Relaxed surfaces of Cu10Sb3 (P63/m)

Miller indices refer to the conventional cell with roughly a = 10.1 Å, c = 4.3 Å. A slab's termination, or an adsorbate's site, needn't be the most stable one. Unless it was free, the lattice is the bulk crystal's, which may come from another functional.

A (10-10) slab with Cu6Sb5 beyond the crystal's formula (36 Cu and 14 Sb atoms), relaxed in r2SCAN:
50
Lattice="4.2474 0 0 0 10.0205 0 0 0 33.4949" pbc="T T F"
Sb 1.062 3.174 7.583
Cu 1.062 5.634 8.514
Cu 3.186 4.399 8.781
Sb 3.186 7.078 8.953
Sb 3.186 1.864 9.402
Cu 1.062 3.846 10.24
Cu 1.062 6.739 10.719
Cu 3.186 5.471 11.055
Sb 1.062 9.564 11.076
Cu 3.186 3.169 11.644
Cu 3.186 8.01 11.594
Cu 1.062 2.01 12.023
Cu 3.186 0.566 12.442
Cu 1.062 4.636 12.526
Cu 1.062 7.664 13.045
Sb 3.186 5.934 13.587
Cu 1.062 0.122 13.825
Cu 3.186 8.706 14.117
Sb 1.062 2.739 14.509
Cu 3.186 1.118 14.98
Cu 1.062 5.305 15.254
Cu 3.186 3.903 15.818
Sb 1.062 8.16 15.763
Cu 3.186 6.399 16.292
Cu 1.062 0.729 16.565
Cu 3.186 9.292 16.93
Cu 1.062 3.621 17.203
Sb 3.186 1.86 17.732
Cu 1.062 6.117 17.677
Cu 3.186 4.715 18.24
Cu 1.062 8.902 18.515
Sb 3.186 7.282 18.986
Cu 1.062 1.315 19.377
Cu 3.186 9.899 19.669
Sb 1.062 4.087 19.907
Cu 3.186 2.356 20.449
Cu 3.186 5.385 20.969
Cu 1.062 9.455 21.053
Cu 3.186 8.011 21.472
Cu 1.062 2.011 21.901
Cu 1.062 6.851 21.851
Sb 3.186 0.456 22.419
Cu 1.062 4.549 22.44
Cu 3.186 3.281 22.775
Cu 3.186 6.175 23.254
Sb 1.062 8.157 24.093
Sb 1.062 2.943 24.542
Cu 1.062 5.622 24.713
Cu 3.186 4.386 24.981
Sb 3.186 6.847 25.912

A (10-10) slab with Cu8Sb8 beyond the crystal's formula (68 Cu and 26 Sb atoms), relaxed in r2SCAN:
94
Lattice="4.2474 0 0 0 20.0411 0 0 0 33.4949" pbc="T T F"
Sb 1.062 2.982 7.621
Cu 1.062 5.469 8.457
Cu 3.186 4.244 8.769
Sb 3.186 6.93 8.849
Sb 3.186 16.116 9.199
Sb 3.186 1.733 9.507
Sb 3.186 12.64 10.169
Cu 1.062 14.274 10.238
Cu 1.062 3.74 10.251
Cu 1.062 6.644 10.617
Sb 1.062 9.543 10.845
Cu 1.062 16.654 10.775
Cu 3.186 5.389 11.01
Sb 1.062 19.367 11.053
Cu 3.186 7.974 11.405
Cu 3.186 15.046 11.439
Cu 3.186 17.804 11.566
Cu 3.186 3.106 11.701
Cu 1.062 12.185 11.797
Cu 1.062 1.884 12.016
Cu 3.186 10.561 12.182
Cu 3.186 0.463 12.407
Cu 1.062 4.57 12.525
Cu 1.062 14.705 12.763
Cu 1.062 7.644 12.87
Cu 3.186 13.041 12.938
Cu 1.062 17.664 13.132
Sb 3.186 5.908 13.526
Cu 1.062 10.101 13.569
Cu 1.062 0.096 13.833
Sb 3.186 16.037 13.773
Cu 3.186 8.649 13.882
Cu 3.186 18.737 14.17
Sb 1.062 2.702 14.525
Sb 1.062 12.646 14.535
Cu 3.186 10.971 14.775
Cu 3.186 1.113 14.991
Cu 1.062 5.263 15.245
Cu 1.062 15.45 15.412
Sb 1.062 8.112 15.602
Cu 3.186 14.02 15.661
Cu 3.186 3.854 15.853
Sb 1.062 18.288 15.862
Cu 3.186 6.379 16.256
Cu 1.062 10.655 16.433
Cu 3.186 16.517 16.426
Cu 1.062 0.815 16.695
Cu 3.186 9.206 16.8
Cu 1.062 13.545 17.069
Cu 3.186 19.407 17.062
Cu 1.062 3.642 17.239
Cu 1.062 6.167 17.642
Sb 3.186 11.774 17.633
Cu 1.062 16.041 17.834
Sb 3.186 1.908 17.893
Cu 3.186 14.611 18.083
Cu 3.186 4.757 18.249
Cu 1.062 8.907 18.504
Cu 1.062 19.091 18.72
Sb 3.186 7.318 18.97
Sb 3.186 17.415 18.96
Cu 1.062 11.325 19.325
Cu 1.062 1.371 19.613
Cu 3.186 9.925 19.662
Sb 1.062 14.025 19.722
Cu 3.186 19.961 19.926
Sb 1.062 4.113 19.969
Cu 3.186 12.398 20.363
Cu 3.186 2.376 20.625
Cu 1.062 17.02 20.557
Cu 3.186 15.357 20.732
Cu 3.186 5.451 20.97
Cu 1.062 9.558 21.088
Cu 1.062 19.501 21.313
Cu 3.186 8.137 21.479
Cu 3.186 17.876 21.698
Cu 1.062 6.914 21.794
Cu 1.062 12.257 21.929
Cu 1.062 2.046 22.09
Cu 1.062 15.015 22.056
Sb 3.186 10.695 22.442
Cu 1.062 4.631 22.485
Sb 3.186 0.478 22.65
Cu 3.186 13.408 22.72
Cu 3.186 3.377 22.878
Cu 3.186 6.28 23.244
Cu 3.186 15.788 23.257
Sb 1.062 17.421 23.326
Sb 1.062 8.288 23.988
Sb 1.062 13.945 24.296
Sb 1.062 3.091 24.646
Cu 1.062 5.776 24.726
Cu 3.186 4.552 25.038
Sb 3.186 7.038 25.874

A (10-10) slab with Cu2Sb5 beyond the crystal's formula (32 Cu and 14 Sb atoms), relaxed in r2SCAN:
46
Lattice="4.2474 0 0 0 10.0205 0 0 0 29.2693" pbc="T T F"
Sb 3.186 0.949 7.144
Sb 1.062 4.786 7.141
Sb 1.062 7.759 7.697
Cu 3.186 3.462 8.13
Cu 3.186 6.063 8.5
Cu 1.062 0.285 8.667
Cu 3.186 8.837 8.973
Sb 1.062 3.001 9.632
Cu 3.186 1.235 9.766
Cu 1.062 5.775 9.983
Cu 1.062 8.431 10.407
Cu 3.186 4.369 10.656
Cu 1.062 0.828 11.243
Sb 3.186 6.892 11.249
Cu 3.186 9.534 11.572
Cu 1.062 4.038 12.18
Sb 3.186 2.295 12.479
Cu 1.062 6.443 12.943
Cu 3.186 5.003 13.265
Sb 1.062 9.245 13.402
Cu 3.186 7.688 13.896
Cu 1.062 1.977 14.109
Cu 3.186 0.457 14.621
Cu 1.062 4.554 14.648
Cu 3.186 3.033 15.16
Cu 1.062 7.343 15.373
Sb 3.186 5.786 15.868
Cu 1.062 0.007 16.004
Cu 3.186 8.588 16.326
Sb 1.062 2.715 16.79
Cu 3.186 0.972 17.09
Cu 1.062 5.497 17.697
Cu 3.186 4.182 18.027
Sb 1.062 8.139 18.02
Cu 1.062 0.641 18.613
Cu 3.186 6.6 18.863
Cu 3.186 9.255 19.286
Cu 1.062 3.775 19.503
Sb 3.186 2.009 19.638
Cu 1.062 6.194 20.296
Cu 3.186 4.725 20.602
Cu 1.062 8.967 20.77
Cu 1.062 1.548 21.14
Sb 3.186 7.272 21.572
Sb 3.186 0.224 22.128
Sb 1.062 4.061 22.125

A (10-10) slab with Cu2Sb9 beyond the crystal's formula (52 Cu and 24 Sb atoms), relaxed in r2SCAN:
76
Lattice="8.4948 0 0 0 10.0205 0 0 0 29.2693" pbc="T T F"
Sb 3.207 0.318 7.32
Sb 7.418 0.315 7.348
Sb 1.064 8.265 7.811
Sb 5.316 8.21 7.858
Cu 1.081 0.483 9.11
Cu 5.301 0.372 9.257
Sb 5.367 3.116 9.329
Sb 1.033 3.137 9.42
Cu 3.179 8.979 9.51
Cu 7.444 8.987 9.543
Cu 3.199 1.59 9.858
Cu 7.441 1.503 9.983
Cu 5.327 5.526 10.442
Cu 3.227 4.12 10.58
Cu 5.318 8.269 10.728
Cu 1.061 8.525 10.779
Sb 3.079 6.747 11.014
Sb 7.551 6.696 10.975
Cu 1.048 1.091 11.47
Cu 5.346 1.297 11.501
Cu 3.251 9.715 11.822
Cu 1.044 4.193 11.89
Cu 7.391 9.584 11.906
Cu 5.284 3.876 12.25
Sb 7.52 2.515 12.522
Sb 3.122 2.358 12.603
Cu 1.043 6.54 12.825
Cu 5.32 6.502 12.778
Cu 3.177 5.054 13.152
Cu 7.417 5.102 13.16
Sb 1.096 9.225 13.493
Sb 5.278 9.264 13.474
Cu 3.201 7.623 13.787
Cu 7.421 7.677 13.852
Cu 5.325 1.969 14.119
Cu 1.041 1.854 14.166
Cu 1.04 4.548 14.426
Cu 5.319 4.672 14.616
Cu 7.424 0.338 14.653
Cu 3.207 0.462 14.844
Cu 3.207 3.157 15.104
Cu 7.417 3.042 15.15
Cu 5.321 7.354 15.417
Cu 1.047 7.408 15.482
Sb 3.151 5.806 15.777
Sb 7.464 5.767 15.796
Cu 5.326 9.929 16.11
Cu 1.07 9.976 16.117
Cu 3.204 8.491 16.444
Cu 7.423 8.528 16.491
Sb 5.223 2.495 16.748
Sb 1.126 2.652 16.666
Cu 7.458 1.134 17.019
Cu 3.204 0.818 17.379
Cu 0.997 5.316 17.448
Cu 5.352 5.446 17.363
Cu 7.396 3.713 17.768
Cu 3.199 3.919 17.799
Sb 1.169 8.284 18.256
Sb 5.191 8.335 18.295
Cu 3.186 6.506 18.49
Cu 7.424 6.762 18.541
Cu 1.021 0.891 18.689
Cu 7.415 9.505 18.827
Cu 5.301 3.508 19.287
Cu 1.049 3.42 19.411
Cu 5.299 6.044 19.726
Sb 3.215 1.873 19.85
Cu 1.068 6.052 19.76
Sb 7.375 1.895 19.94
Cu 7.441 4.638 20.012
Cu 3.166 4.527 20.159
Sb 7.426 6.821 21.411
Sb 3.184 6.766 21.458
Sb 1.041 4.692 21.95
Sb 5.324 4.695 21.921

A (10-10) slab with Cu4Sb6 beyond the crystal's formula (44 Cu and 18 Sb atoms), relaxed in r2SCAN:
62
Lattice="4.2474 0 0 0 10.0205 0 0 0 37.9473" pbc="T T F"
Sb 3.186 0.187 7.38
Sb 1.062 8.104 7.883
Cu 1.062 0.298 9.201
Sb 1.062 2.945 9.62
Cu 3.186 8.823 9.567
Cu 3.186 1.356 9.977
Cu 1.062 8.315 10.852
Sb 3.186 6.578 11.012
Cu 1.062 0.994 11.545
Cu 3.186 9.473 11.919
Cu 1.062 3.884 12.125
Sb 3.186 2.365 12.535
Cu 1.062 6.382 12.694
Cu 3.186 4.966 13.166
Sb 1.062 9.191 13.541
Cu 3.186 7.525 13.717
Cu 1.062 1.915 14.197
Cu 1.062 4.573 14.539
Cu 3.186 0.468 14.686
Cu 3.186 3.043 15.175
Cu 1.062 7.237 15.305
Sb 3.186 5.744 15.805
Cu 1.062 10.003 16.084
Cu 3.186 8.542 16.331
Sb 1.062 2.647 16.776
Cu 3.186 0.944 17.179
Cu 1.062 5.363 17.552
Cu 3.186 3.957 17.95
Sb 1.062 8.12 18.022
Cu 3.186 6.436 18.559
Cu 1.062 0.709 18.737
Cu 3.186 9.312 19.21
Cu 1.062 3.584 19.388
Sb 3.186 1.9 19.925
Cu 1.062 6.064 19.997
Cu 3.186 4.657 20.395
Cu 1.062 9.076 20.768
Sb 3.186 7.374 21.171
Cu 1.062 1.478 21.617
Cu 3.186 0.018 21.864
Sb 1.062 4.277 22.143
Cu 3.186 2.784 22.643
Cu 1.062 6.977 22.773
Cu 1.062 9.553 23.262
Cu 3.186 5.447 23.408
Cu 3.186 8.105 23.75
Cu 1.062 2.495 24.23
Sb 3.186 0.83 24.407
Cu 1.062 5.054 24.782
Cu 3.186 3.639 25.253
Sb 1.062 7.655 25.412
Cu 3.186 6.137 25.823
Cu 1.062 0.548 26.028
Cu 3.186 9.026 26.402
Sb 1.062 3.442 26.936
Cu 3.186 1.706 27.095
Cu 1.062 8.665 27.97
Sb 3.186 7.076 28.327
Cu 1.062 1.198 28.381
Cu 3.186 9.722 28.747
Sb 3.186 1.916 30.064
Sb 1.062 9.833 30.567

A (11-20) slab (40 Cu and 12 Sb atoms), relaxed in r2SCAN with the first 18 atoms held:
52
Lattice="4.2556 0 0 0 17.3362 0 0 0 24.2125" pbc="T T F"
Cu 3.192 1.432 10.501
Cu 1.064 12.962 10.6
Sb 1.064 3.151 10.917
Cu 3.192 8.868 10.871
Cu 1.064 10.48 11.168
Cu 3.192 16.331 11.241
Cu 1.064 0.427 11.574
Cu 3.192 6.106 11.6
Sb 1.064 7.742 12.068
Cu 3.192 13.512 12.145
Cu 3.192 3.625 12.491
Sb 1.064 15.111 12.521
Cu 1.064 5.044 12.848
Sb 3.192 10.893 12.818
Cu 1.064 12.493 13.195
Sb 3.192 0.926 13.271
Cu 1.064 2.562 13.739
Cu 3.192 8.241 13.765
Sb 1.064 6.306 7.456
Sb 3.192 2.123 7.597
Cu 3.192 4.821 7.6
Cu 3.192 12.147 7.955
Sb 3.192 9.538 8.118
Cu 1.064 13.381 8.182
Cu 1.064 3.71 8.281
Cu 1.064 10.994 8.79
Cu 3.192 17.08 8.811
Cu 1.064 1.154 9.01
Cu 3.192 6.861 9.138
Sb 3.192 14.481 9.077
Cu 1.064 8.393 9.37
Cu 1.064 16.041 9.716
Cu 3.192 4.274 9.924
Cu 1.064 5.794 10.122
Cu 3.192 11.473 10.267
Cu 1.064 9.797 14.031
Cu 3.192 15.446 14.048
Cu 1.064 16.928 14.483
Sb 3.192 5.519 14.756
Cu 3.192 12.981 14.843
Cu 1.064 7.199 14.879
Cu 3.192 2.839 15.196
Cu 1.064 14.437 15.255
Cu 1.064 4.177 15.466
Cu 3.192 10.347 15.533
Cu 3.192 0.204 15.822
Cu 1.064 1.626 15.985
Cu 3.192 7.955 16.102
Sb 1.064 11.926 16.195
Cu 1.064 9.211 16.336
Cu 3.192 15.104 16.415
Sb 1.064 16.538 17.169

A (11-20) slab (40 Cu and 12 Sb atoms), relaxed in r2SCAN with the first 27 atoms held:
52
Lattice="4.2556 0 0 0 17.3362 0 0 0 24.2125" pbc="T T F"
Sb 1.064 6.306 6.206
Sb 3.192 2.123 6.347
Cu 3.192 4.821 6.35
Cu 3.192 12.147 6.705
Sb 3.192 9.538 6.868
Cu 1.064 13.381 6.932
Cu 1.064 3.71 7.031
Cu 1.064 10.994 7.54
Cu 3.192 17.08 7.561
Cu 1.064 1.154 7.76
Sb 3.192 14.481 7.827
Cu 3.192 6.861 7.888
Cu 1.064 8.393 8.12
Cu 1.064 16.041 8.466
Cu 3.192 4.274 8.674
Cu 1.064 5.794 8.872
Cu 3.192 11.473 9.017
Cu 3.192 1.432 9.251
Cu 1.064 12.962 9.35
Cu 3.192 8.868 9.621
Sb 1.064 3.151 9.667
Cu 1.064 10.48 9.918
Cu 3.192 16.331 9.991
Cu 1.064 0.427 10.324
Cu 3.192 6.106 10.35
Sb 1.064 7.742 10.818
Cu 3.192 13.512 10.895
Sb 1.064 15.045 11.17
Cu 3.192 3.778 11.336
Cu 1.064 5.15 11.649
Sb 3.192 11.044 11.559
Sb 3.192 0.904 12.005
Cu 1.064 2.536 12.278
Cu 3.192 8.466 12.278
Cu 1.064 12.561 12.43
Cu 1.064 9.927 12.732
Cu 3.192 15.374 12.781
Cu 1.064 16.852 13.165
Cu 1.064 7.285 13.484
Sb 3.192 5.534 13.574
Cu 3.192 2.828 13.842
Cu 3.192 13.018 13.817
Cu 1.064 4.106 14.093
Cu 1.064 14.483 14.1
Cu 3.192 10.433 14.279
Cu 3.192 0.2 14.514
Cu 1.064 1.614 14.584
Cu 3.192 8.013 14.627
Cu 1.064 9.249 15
Sb 1.064 11.955 15.147
Cu 3.192 15.172 15.198
Sb 1.064 16.613 15.899

A (11-20) slab (40 Cu and 12 Sb atoms), relaxed in r2SCAN with the first 27 atoms held:
52
Lattice="4.2556 0 0 0 17.3362 0 0 0 24.2125" pbc="T T F"
Sb 1.064 16.538 5.794
Cu 3.192 15.104 6.547
Cu 1.064 9.211 6.626
Sb 1.064 11.926 6.768
Cu 3.192 7.955 6.861
Cu 1.064 1.626 6.978
Cu 3.192 0.204 7.14
Cu 3.192 10.347 7.43
Cu 1.064 4.177 7.497
Cu 1.064 14.437 7.707
Cu 3.192 2.839 7.767
Cu 1.064 7.199 8.083
Cu 3.192 12.981 8.12
Sb 3.192 5.519 8.206
Cu 1.064 16.928 8.48
Cu 1.064 9.797 8.932
Cu 3.192 15.446 8.914
Cu 1.064 2.562 9.223
Cu 3.192 8.241 9.198
Sb 3.192 0.926 9.691
Cu 1.064 12.493 9.768
Cu 1.064 5.044 10.114
Sb 3.192 10.893 10.144
Sb 1.064 15.111 10.441
Cu 3.192 3.625 10.471
Cu 3.192 13.512 10.818
Sb 1.064 7.742 10.895
Cu 3.192 6.153 11.168
Cu 1.064 0.333 11.531
Cu 3.192 16.267 11.748
Cu 1.064 10.311 11.75
Sb 1.064 3.03 11.91
Cu 3.192 8.869 12.309
Cu 1.064 12.836 12.26
Cu 3.192 1.498 12.518
Cu 1.064 5.731 12.733
Cu 3.192 11.411 12.682
Cu 3.192 4.274 12.906
Cu 1.064 15.946 13.333
Cu 3.192 6.748 13.749
Cu 1.064 8.306 13.67
Sb 3.192 14.4 13.861
Cu 1.064 1.088 13.998
Cu 1.064 10.888 14.133
Cu 3.192 17.034 14.123
Cu 1.064 3.63 14.548
Cu 1.064 13.282 14.685
Sb 3.192 9.462 14.953
Cu 3.192 12.06 14.987
Cu 3.192 4.708 15.265
Sb 3.192 2.053 15.364
Sb 1.064 6.189 15.422

A (11-20) slab with H2O added as an adsorbate (80 Cu, 2 H, 1 O and 24 Sb atoms), relaxed in r2SCAN with the first 54 atoms held:
107
Lattice="8.5111 0 0 0 17.3362 0 0 0 24.2125" pbc="T T F"
Sb 1.064 6.306 6.206
Sb 5.319 6.306 6.206
Sb 3.192 2.123 6.347
Sb 7.447 2.123 6.347
Cu 3.192 4.821 6.35
Cu 7.447 4.821 6.35
Cu 3.192 12.147 6.705
Cu 7.447 12.147 6.705
Sb 3.192 9.538 6.868
Sb 7.447 9.538 6.868
Cu 1.064 13.381 6.932
Cu 5.319 13.381 6.932
Cu 1.064 3.71 7.031
Cu 5.319 3.71 7.031
Cu 1.064 10.994 7.54
Cu 5.319 10.994 7.54
Cu 3.192 17.08 7.561
Cu 7.447 17.08 7.561
Cu 1.064 1.154 7.76
Cu 5.319 1.154 7.76
Sb 3.192 14.481 7.827
Sb 7.447 14.481 7.827
Cu 3.192 6.861 7.888
Cu 7.447 6.861 7.888
Cu 1.064 8.393 8.12
Cu 5.319 8.393 8.12
Cu 1.064 16.041 8.466
Cu 5.319 16.041 8.466
Cu 3.192 4.274 8.674
Cu 7.447 4.274 8.674
Cu 1.064 5.794 8.872
Cu 5.319 5.794 8.872
Cu 3.192 11.473 9.017
Cu 7.447 11.473 9.017
Cu 3.192 1.432 9.251
Cu 7.447 1.432 9.251
Cu 1.064 12.962 9.35
Cu 5.319 12.962 9.35
Cu 3.192 8.868 9.621
Cu 7.447 8.868 9.621
Sb 1.064 3.151 9.667
Sb 5.319 3.151 9.667
Cu 1.064 10.48 9.918
Cu 5.319 10.48 9.918
Cu 3.192 16.331 9.991
Cu 7.447 16.331 9.991
Cu 1.064 0.427 10.324
Cu 5.319 0.427 10.324
Cu 3.192 6.106 10.35
Cu 7.447 6.106 10.35
Sb 1.064 7.742 10.818
Sb 5.319 7.742 10.818
Cu 3.192 13.512 10.895
Cu 7.447 13.512 10.895
Sb 1.078 15.046 11.182
Sb 5.306 15.046 11.182
Cu 3.192 3.766 11.312
Cu 7.447 3.765 11.314
Sb 3.192 11.047 11.55
Sb 7.447 11.05 11.549
Cu 1.064 5.144 11.625
Cu 5.319 5.144 11.625
Sb 3.192 0.86 12.049
Sb 7.447 0.881 12.004
Cu 1.066 2.514 12.258
Cu 5.317 2.514 12.258
Cu 3.192 8.472 12.281
Cu 7.447 8.476 12.281
Cu 1.06 12.573 12.434
Cu 5.323 12.573 12.434
Cu 1.063 9.944 12.714
Cu 5.32 9.945 12.715
Cu 7.447 15.328 12.785
Cu 3.191 15.311 12.925
Cu 1.047 16.801 13.186
Cu 5.336 16.801 13.186
Sb 3.192 5.508 13.547
Sb 7.447 5.503 13.543
Cu 1.064 7.242 13.469
Cu 5.319 7.242 13.469
Cu 3.191 2.813 13.814
Cu 7.447 2.806 13.83
Cu 3.191 12.966 13.819
Cu 7.447 13.004 13.844
Cu 1.064 4.084 14.072
Cu 5.319 4.083 14.072
Cu 1.064 14.451 14.145
Cu 5.319 14.451 14.145
Cu 3.191 10.392 14.278
Cu 7.447 10.394 14.281
Cu 3.191 0.047 14.532
Cu 7.447 0.208 14.517
Cu 1.085 1.586 14.555
Cu 5.298 1.586 14.555
Cu 3.191 7.962 14.624
Cu 7.447 7.96 14.62
Cu 1.064 9.199 14.968
Cu 5.319 9.199 14.969
Sb 1.048 11.875 15.135
Sb 5.334 11.876 15.135
Cu 7.447 15.175 15.202
Cu 3.191 15.047 15.386
Sb 1.037 16.634 15.914
Sb 5.345 16.634 15.914
H 2.419 13.396 17.201
H 3.952 13.396 17.209
O 3.186 13.989 17.238

A (11-20) slab with H2O added as an adsorbate (80 Cu, 2 H, 1 O and 24 Sb atoms), relaxed in r2SCAN with the first 54 atoms held:
107
Lattice="8.5111 0 0 0 17.3362 0 0 0 24.2125" pbc="T T F"
Sb 1.064 16.538 5.794
Sb 5.319 16.538 5.794
Cu 3.192 15.104 6.547
Cu 7.447 15.104 6.547
Cu 1.064 9.211 6.626
Cu 5.319 9.211 6.626
Sb 1.064 11.926 6.768
Sb 5.319 11.926 6.768
Cu 3.192 7.955 6.861
Cu 7.447 7.955 6.861
Cu 1.064 1.626 6.978
Cu 5.319 1.626 6.978
Cu 3.192 0.204 7.14
Cu 7.447 0.204 7.14
Cu 3.192 10.347 7.43
Cu 7.447 10.347 7.43
Cu 1.064 4.177 7.497
Cu 5.319 4.177 7.497
Cu 1.064 14.437 7.707
Cu 5.319 14.437 7.707
Cu 3.192 2.839 7.767
Cu 7.447 2.839 7.767
Cu 1.064 7.199 8.083
Cu 5.319 7.199 8.083
Cu 3.192 12.981 8.12
Cu 7.447 12.981 8.12
Sb 3.192 5.519 8.206
Sb 7.447 5.519 8.206
Cu 1.064 16.928 8.48
Cu 5.319 16.928 8.48
Cu 1.064 9.797 8.932
Cu 5.319 9.797 8.932
Cu 3.192 15.446 8.914
Cu 7.447 15.446 8.914
Cu 1.064 2.562 9.223
Cu 5.319 2.562 9.223
Cu 3.192 8.241 9.198
Cu 7.447 8.241 9.198
Sb 3.192 0.926 9.691
Sb 7.447 0.926 9.691
Cu 1.064 12.493 9.768
Cu 5.319 12.493 9.768
Cu 1.064 5.044 10.114
Cu 5.319 5.044 10.114
Sb 3.192 10.893 10.144
Sb 7.447 10.893 10.144
Sb 1.064 15.111 10.441
Sb 5.319 15.111 10.441
Cu 3.192 3.625 10.471
Cu 7.447 3.625 10.471
Cu 3.192 13.512 10.818
Cu 7.447 13.512 10.818
Sb 1.064 7.742 10.895
Sb 5.319 7.742 10.895
Cu 7.447 6.149 11.16
Cu 3.192 6.15 11.157
Cu 1.061 0.339 11.53
Cu 5.323 0.339 11.53
Cu 3.192 16.289 11.74
Cu 7.447 16.276 11.734
Cu 1.076 10.31 11.755
Cu 5.307 10.31 11.755
Sb 1.065 3.024 11.911
Sb 5.319 3.024 11.911
Cu 1.055 12.814 12.235
Cu 5.329 12.814 12.235
Cu 3.192 8.86 12.285
Cu 7.447 8.858 12.314
Cu 7.447 1.504 12.549
Cu 3.192 1.495 12.553
Cu 1.064 5.727 12.727
Cu 5.32 5.727 12.727
Cu 7.447 11.392 12.683
Cu 3.192 11.428 12.772
Cu 3.192 4.275 12.898
Cu 7.447 4.271 12.899
Cu 1.067 15.931 13.317
Cu 5.316 15.931 13.317
Cu 1.056 8.296 13.658
Cu 5.328 8.296 13.658
Sb 3.192 14.31 13.714
Cu 3.192 6.74 13.751
Cu 7.447 6.73 13.755
Sb 7.447 14.383 13.809
Cu 1.067 1.068 14.005
Cu 5.317 1.068 14.005
Cu 1.06 10.878 14.145
Cu 5.323 10.878 14.145
Cu 3.192 16.99 14.115
Cu 7.447 17.009 14.115
Cu 1.066 3.613 14.548
Cu 5.318 3.613 14.548
Cu 1.062 13.279 14.644
Cu 5.322 13.279 14.644
Sb 3.192 9.429 14.897
Sb 7.447 9.46 14.957
Cu 7.447 12.062 14.988
Cu 3.192 12.062 15.142
Cu 3.192 4.687 15.257
Cu 7.447 4.68 15.259
Sb 3.192 2.021 15.359
Sb 7.447 2.024 15.359
Sb 1.062 6.169 15.412
Sb 5.322 6.169 15.412
O 3.192 12.158 17.307
H 2.425 11.652 17.6
H 3.959 11.652 17.6

A (11-20) slab with NH3 added as an adsorbate (80 Cu, 3 H, 1 N and 24 Sb atoms), relaxed in r2SCAN with the first 54 atoms held:
108
Lattice="8.5111 0 0 0 17.3362 0 0 0 24.2125" pbc="T T F"
Sb 1.064 6.306 6.206
Sb 5.319 6.306 6.206
Sb 3.192 2.123 6.347
Sb 7.447 2.123 6.347
Cu 3.192 4.821 6.35
Cu 7.447 4.821 6.35
Cu 3.192 12.147 6.705
Cu 7.447 12.147 6.705
Sb 3.192 9.538 6.868
Sb 7.447 9.538 6.868
Cu 1.064 13.381 6.932
Cu 5.319 13.381 6.932
Cu 1.064 3.71 7.031
Cu 5.319 3.71 7.031
Cu 1.064 10.994 7.54
Cu 5.319 10.994 7.54
Cu 3.192 17.08 7.561
Cu 7.447 17.08 7.561
Cu 1.064 1.154 7.76
Cu 5.319 1.154 7.76
Sb 3.192 14.481 7.827
Sb 7.447 14.481 7.827
Cu 3.192 6.861 7.888
Cu 7.447 6.861 7.888
Cu 1.064 8.393 8.12
Cu 5.319 8.393 8.12
Cu 1.064 16.041 8.466
Cu 5.319 16.041 8.466
Cu 3.192 4.274 8.674
Cu 7.447 4.274 8.674
Cu 1.064 5.794 8.872
Cu 5.319 5.794 8.872
Cu 3.192 11.473 9.017
Cu 7.447 11.473 9.017
Cu 3.192 1.432 9.251
Cu 7.447 1.432 9.251
Cu 1.064 12.962 9.35
Cu 5.319 12.962 9.35
Cu 3.192 8.868 9.621
Cu 7.447 8.868 9.621
Sb 1.064 3.151 9.667
Sb 5.319 3.151 9.667
Cu 1.064 10.48 9.918
Cu 5.319 10.48 9.918
Cu 3.192 16.331 9.991
Cu 7.447 16.331 9.991
Cu 1.064 0.427 10.324
Cu 5.319 0.427 10.324
Cu 3.192 6.106 10.35
Cu 7.447 6.106 10.35
Sb 1.064 7.742 10.818
Sb 5.319 7.742 10.818
Cu 3.192 13.512 10.895
Cu 7.447 13.512 10.895
Sb 1.046 15.045 11.189
Sb 5.338 15.045 11.189
Cu 3.192 3.763 11.311
Cu 7.447 3.765 11.306
Sb 3.192 11.051 11.548
Cu 1.064 5.142 11.622
Cu 5.319 5.142 11.621
Sb 7.448 11.047 11.552
Sb 3.192 0.871 12.004
Sb 7.447 0.844 12.065
Cu 1.061 2.506 12.251
Cu 5.323 2.507 12.251
Cu 3.192 8.477 12.279
Cu 7.448 8.473 12.281
Cu 1.065 12.574 12.441
Cu 5.32 12.573 12.441
Cu 1.066 9.949 12.718
Cu 5.318 9.948 12.718
Cu 3.192 15.317 12.784
Cu 7.448 15.285 12.972
Cu 1.082 16.783 13.198
Cu 5.303 16.782 13.199
Sb 3.192 5.499 13.54
Sb 7.448 5.505 13.544
Cu 1.065 7.236 13.466
Cu 5.32 7.237 13.465
Cu 3.192 2.802 13.824
Cu 7.448 2.815 13.801
Cu 7.448 12.946 13.846
Cu 3.193 12.998 13.851
Cu 1.065 4.08 14.062
Cu 5.319 4.08 14.063
Cu 1.066 14.441 14.163
Cu 5.32 14.44 14.162
Cu 3.193 10.384 14.277
Cu 7.448 10.38 14.284
Cu 7.448 0 14.543
Cu 3.192 0.217 14.518
Cu 1.036 1.583 14.547
Cu 5.349 1.583 14.548
Cu 3.192 7.952 14.618
Cu 7.448 7.952 14.623
Cu 1.065 9.188 14.968
Cu 5.32 9.189 14.969
Sb 1.084 11.862 15.14
Sb 5.302 11.863 15.141
Cu 3.193 15.178 15.201
Cu 7.448 14.991 15.451
Sb 1.102 16.644 15.918
Sb 5.284 16.645 15.919
N 7.45 14.086 17.303
H 6.613 13.522 17.426
H 8.248 13.464 17.392
H 7.49 14.757 18.063
